Relaxed crystal structures

Sr2NiSeO6 (Fm-3m), relaxed in r2SCAN:
{"group": "Fm-3m", "cell": {"a": 7.699}, "sites": [["Sr", "8c", 0.25, 0.25, 0.25], ["Ni", "4a", 0, 0, 0], ["Se", "4b", 0.5, 0.5, 0.5], ["O", "24e", 0.2651, 0, 0]]}

K2Ag(SeO4)2 (C2/m), relaxed in r2SCAN:
{"group": "C2/m", "cell": {"a": 10.021, "b": 5.519, "c": 7.453, "beta": 113.82}, "sites": [["K", "4i", 0.3081, 0.5, 0.4146], ["Ag", "2a", 0, 0, 0], ["Se", "4i", 0.9054, 0.5, 0.1835], ["O", "4i", 0.7891, 0.5, -0.0422], ["O", "4i", 0.828, 0.5, 0.339], ["O", "8j", 1.0154, 0.2566, 0.2313]]}

Li4CuSeO6 (C2/m), relaxed in r2SCAN:
{"group": "C2/m", "cell": {"a": 5.118, "b": 8.631, "c": 5.078, "beta": 112.98}, "sites": [["Li", "4g", 0, 0.3375, 0], ["Li", "4h", 0, 0.1606, 0.5], ["Cu", "2d", 0.5, 0, 0.5], ["Se", "2a", 0, 0, 0], ["O", "4i", 0.2101, 0, 0.7931], ["O", "8j", 0.2337, 0.1472, 0.2395]]}

AgSeO4 (C2/c), relaxed in r2SCAN:
{"group": "C2/c", "cell": {"a": 8.836, "b": 7.217, "c": 5.925, "beta": 121.1}, "sites": [["Ag", "4c", 0.25, 0.25, 0], ["Se", "4e", 0, 0.3392, 0.25], ["O", "8f", 0.0248, 0.2087, 0.04], ["O", "8f", 0.1829, 0.4599, 0.4269]]}

AgHg(SeO4)2 (P-1), relaxed in r2SCAN:
{"group": "P-1", "cell": {"a": 5.563, "b": 6.238, "c": 5.717, "alpha": 107.77, "beta": 116.27, "gamma": 81.27}, "sites": [["Ag", "1c", 0, 0.5, 0], ["Hg", "1f", 0.5, 0, 0.5], ["Se", "2i", 0.6488, 0.325, 0.2441], ["O", "2i", 0.8027, 0.2481, 0.0381], ["O", "2i", 0.7751, 0.1618, 0.4611], ["O", "2i", 0.7032, 0.5855, 0.4172], ["O", "2i", 0.3294, 0.2592, 0.0539]]}

K2Ni(SeO3)2 (R-3m), relaxed in r2SCAN:
{"group": "R-3m", "cell": {"a": 5.485, "c": 18.45}, "sites": [["K", "6c", 0, 0, 0.1935], ["Ni", "3a", 0, 0, 0], ["Se", "6c", 0, 0, 0.3671], ["O", "18h", 0.171, 0.829, 0.073]]}
